Relaxed structures from a DFT study of OH adsorbed on N/Ti-terminated TiN(100)

They can include metastable forms and reference structures, such as a clean host or a free molecule. Learned potentials proposed many of the starting structures, and made any amorphous part.

A slab (HN48OTi48), relaxed in rev-vdW-DF2 with the first 48 atoms held:
98
Lattice="10.7848 0 0 -4.148 9.9552 0 0 0 22.5" pbc="T T F"
N 0.01 0 6
Ti 2.084 0.415 6
N 4.158 0.83 6
Ti 6.232 1.244 6
N 8.306 1.659 6
Ti -0.405 2.074 6
N 1.669 2.489 6
Ti 3.743 2.904 6
N 5.817 3.318 6
Ti 7.891 3.733 6
N -0.82 4.148 6
Ti 1.254 4.563 6
N 3.328 4.978 6
Ti 5.402 5.392 6
N 7.476 5.807 6
Ti -1.234 6.222 6
N 0.84 6.637 6
Ti 2.914 7.052 6
N 4.988 7.466 6
Ti 7.062 7.881 6
N -1.649 8.296 6
Ti 0.425 8.711 6
N 2.499 9.126 6
Ti 4.573 9.54 6
Ti 0.01 0 8.115
N 2.084 0.415 8.115
Ti 4.158 0.83 8.115
N 6.232 1.244 8.115
Ti 8.306 1.659 8.115
N -0.405 2.074 8.115
Ti 1.669 2.489 8.115
N 3.743 2.904 8.115
Ti 5.817 3.318 8.115
N 7.891 3.733 8.115
Ti -0.82 4.148 8.115
N 1.254 4.563 8.115
Ti 3.328 4.978 8.115
N 5.402 5.392 8.115
Ti 7.476 5.807 8.115
N -1.234 6.222 8.115
Ti 0.84 6.637 8.115
N 2.914 7.052 8.115
Ti 4.988 7.466 8.115
N 7.062 7.881 8.115
Ti -1.649 8.296 8.115
N 0.425 8.711 8.115
Ti 2.499 9.126 8.115
N 4.573 9.54 8.115
N 0.011 0.001 10.245
Ti 2.09 0.419 10.223
N 4.159 0.828 10.24
Ti 6.229 1.233 10.22
N 8.307 1.654 10.244
Ti -0.402 2.082 10.224
N 1.669 2.489 10.243
Ti 3.74 2.896 10.224
N 5.817 3.324 10.244
Ti 7.895 3.744 10.22
N -0.82 4.149 10.24
Ti 1.248 4.558 10.224
N 3.329 4.977 10.244
Ti 5.401 5.427 10.216
N 7.474 5.809 10.243
Ti -1.242 6.216 10.221
N 0.847 6.639 10.246
Ti 2.952 7.064 10.226
Ti 7.025 7.869 10.221
N -1.656 8.294 10.245
Ti 0.432 8.717 10.222
N 2.502 9.123 10.242
Ti 4.575 9.506 10.216
N 4.988 7.467 10.276
Ti 4.159 0.828 12.236
Ti 8.307 1.67 12.229
Ti 1.668 2.488 12.238
Ti 5.818 3.308 12.229
Ti -0.821 4.149 12.237
Ti 3.333 4.977 12.233
Ti 7.472 5.808 12.238
Ti 0.831 6.634 12.231
Ti -1.644 8.299 12.231
Ti 2.502 9.127 12.234
Ti -4.142 9.953 12.236
N 5.404 5.376 12.343
N 4.572 9.557 12.344
N 2.083 0.413 12.386
N 6.235 1.246 12.385
N -0.406 2.073 12.386
N 3.745 2.905 12.387
N 7.889 3.732 12.384
N 1.255 4.564 12.387
N -1.233 6.225 12.384
N 2.905 7.048 12.373
N 7.07 7.885 12.362
N 0.424 8.709 12.385
Ti 4.992 7.467 12.58
O 5.019 7.471 14.45
H 4.242 7.321 15.009

A slab (HN48OTi48), relaxed in rev-vdW-DF2 with the first 48 atoms held:
98
Lattice="10.7848 0 0 -4.148 9.9552 0 0 0 22.5" pbc="T T F"
N 0.01 0 6
Ti 2.084 0.415 6
N 4.158 0.83 6
Ti 6.232 1.244 6
N 8.306 1.659 6
Ti -0.405 2.074 6
N 1.669 2.489 6
Ti 3.743 2.904 6
N 5.817 3.318 6
Ti 7.891 3.733 6
N -0.82 4.148 6
Ti 1.254 4.563 6
N 3.328 4.978 6
Ti 5.402 5.392 6
N 7.476 5.807 6
Ti -1.234 6.222 6
N 0.84 6.637 6
Ti 2.914 7.052 6
N 4.988 7.466 6
Ti 7.062 7.881 6
N -1.649 8.296 6
Ti 0.425 8.711 6
N 2.499 9.126 6
Ti 4.573 9.54 6
Ti 0.01 0 8.115
N 2.084 0.415 8.115
Ti 4.158 0.83 8.115
N 6.232 1.244 8.115
Ti 8.306 1.659 8.115
N -0.405 2.074 8.115
Ti 1.669 2.489 8.115
N 3.743 2.904 8.115
Ti 5.817 3.318 8.115
N 7.891 3.733 8.115
Ti -0.82 4.148 8.115
N 1.254 4.563 8.115
Ti 3.328 4.978 8.115
N 5.402 5.392 8.115
Ti 7.476 5.807 8.115
N -1.234 6.222 8.115
Ti 0.84 6.637 8.115
N 2.914 7.052 8.115
Ti 4.988 7.466 8.115
N 7.062 7.881 8.115
Ti -1.649 8.296 8.115
N 0.425 8.711 8.115
Ti 2.499 9.126 8.115
N 4.573 9.54 8.115
N 0.005 0.002 10.239
Ti 2.074 0.4 10.218
N 4.157 0.822 10.239
Ti 6.23 1.275 10.236
N 8.294 1.667 10.249
Ti -0.428 2.067 10.218
N 1.663 2.485 10.239
Ti 3.754 2.92 10.205
Ti 7.864 3.723 10.232
N -0.819 4.148 10.247
Ti 1.283 4.573 10.236
Ti 5.391 5.375 10.198
N 7.483 5.811 10.239
Ti -1.213 6.229 10.219
N 0.851 6.628 10.248
Ti 2.915 7.022 10.232
N 4.989 7.473 10.239
Ti 7.07 7.894 10.218
N -1.645 8.292 10.239
Ti 0.427 8.686 10.218
N 2.499 9.126 10.247
Ti 4.571 9.563 10.219
N 5.809 3.323 10.29
N 3.336 4.973 10.29
Ti 0.002 0.002 12.235
Ti 4.154 0.811 12.22
Ti 1.655 2.478 12.22
Ti -0.822 4.148 12.235
N 5.457 5.473 12.239
Ti 7.487 5.819 12.222
Ti 4.995 7.481 12.222
Ti -1.645 8.29 12.235
Ti 2.5 9.123 12.235
Ti 8.279 1.674 12.25
N 3.683 2.813 12.251
Ti 0.864 6.618 12.25
N 2.076 0.403 12.382
N 6.21 1.249 12.406
N -0.417 2.077 12.385
Ti 5.755 3.376 12.392
N 7.876 3.751 12.401
N 1.268 4.545 12.406
Ti 3.404 4.944 12.393
N -1.222 6.218 12.385
N 2.935 7.045 12.401
N 7.068 7.891 12.381
N 0.433 8.7 12.385
N 4.564 9.55 12.386
O 4.605 4.208 14.111
H 4.131 3.496 14.58
